Crystal record: La2Rh3Au (R-3m)

La2Rh3Au was built from La2Rh3Ni (R-3m; itself a constructed crystal) by replacing Ni by Au.

How was it computed?
r2SCAN: meta-GGA DFT (our DFT code), gave the structure
HSE06: hybrid DFT (our DFT code), relaxed for itself

Computing times, on virtual CPUs of a shared AMD EPYC server
Method | k-points | One run
r2SCAN (our DFT code) | 9×9×9 | 58 s on 1 CPU
mBEEF (VASP) | 9×9×9 | not given
revTPSS (VASP) | 9×9×9 | not given
HSE06 (our DFT code) | 7×7×7 | 33 s on 6 CPUs
HISS+SOC (our DFT code) | 7×7×7 | 1.9 min on 16 CPUs
PBEsol+DMFT (w2dynamics) | 8×8×8 | not given
One run is the wall time to compute the 6-atom cell from scratch, at fixed geometry with those k-points, plus any analysis of its bands, orbitals and charges, which differs between methods. DMFT's k-points and times are for primitive cells, which can have fewer atoms, and one run covers its bands and all the iterations of its loop.

The plasma energy is the unscreened one, from the bands' slopes on the Fermi surface, which was sampled on a fine grid of its own, and not on the k-mesh. It is not the plasmon's energy, which is shifted by transitions between bands. Among metals that have been measured, Drude fits to optical data mostly come within 10% of such values for simple and noble metals. They are up to about 40% lower for transition metals and their compounds, and lower still for strongly correlated ones. The mean over directions is a root mean square. Spin-orbit coupling can matter with Au: in tests on metals with 5d elements, it lowered the plasma energy by 5% typically and 17% at most. The resistivity is only the part that phonons cause in a perfect, ordered crystal, by the Boltzmann equation with harmonic phonons and no thermal expansion. In tests, half of 74 compounds measured 1.1 to 2 times r2SCAN's value, or 1.2 to 2.1 times PBEsol's, in part from their defects. A quarter measured more, carbides often several times as much, and a few about a third less than was computed. Spin-orbit coupling is left out, and can matter with Au: in tests with Ta, W, Re, Ir and Pt, leaving it out put the resistivity 4 to 36% low. The mean over directions is the inverse of the mean conductivity, and is near a polycrystal's value. HSE06 tends to make a metal's bands too wide and its moments too large, so a GGA is often nearer to measurement.

Where are the atoms?
The crystal is trigonal (R-3m). Its primitive cell in POSCAR format:
La2Rh3Au
1.0
2.7684 1.5983 4.3931
-2.7684 1.5983 4.3931
0 -3.1967 4.3931
Au Rh La
1 3 2
Direct
0 0 0
0 0 0.5
0.5 0 0
0 0.5 0
0.3755 0.3755 0.3755
0.6245 0.6245 0.6245

What does the calculation predict?
Property | r2SCAN | HSE06
Formation energy (eV/atom) | −0.724 | −0.773
Volume per atom (Å³) | 19.44 | 19.28
Resistivity from phonons at 300 K (mean over directions), in μΩ cm | 48.8 | n/a
Drude plasma energy (mean over directions), in eV | 3.66 | n/a

It has no band gap in r2SCAN. It has none in HSE06 or HISS+SOC either. Dynamical mean-field theory (PBEsol+DMFT in w2dynamics; U = 4.5 eV and J = 0.67 eV on Rh d; no 4f states) describes the paramagnet at 600 K. Such results depend on U and J. The paramagnet is a Fermi liquid. It has a mass enhancement of 1.1 and no large unscreened d moment.

What is known of its stability?
At 0 K, r2SCAN finds no imaginary vibration in a supercell of 48 atoms.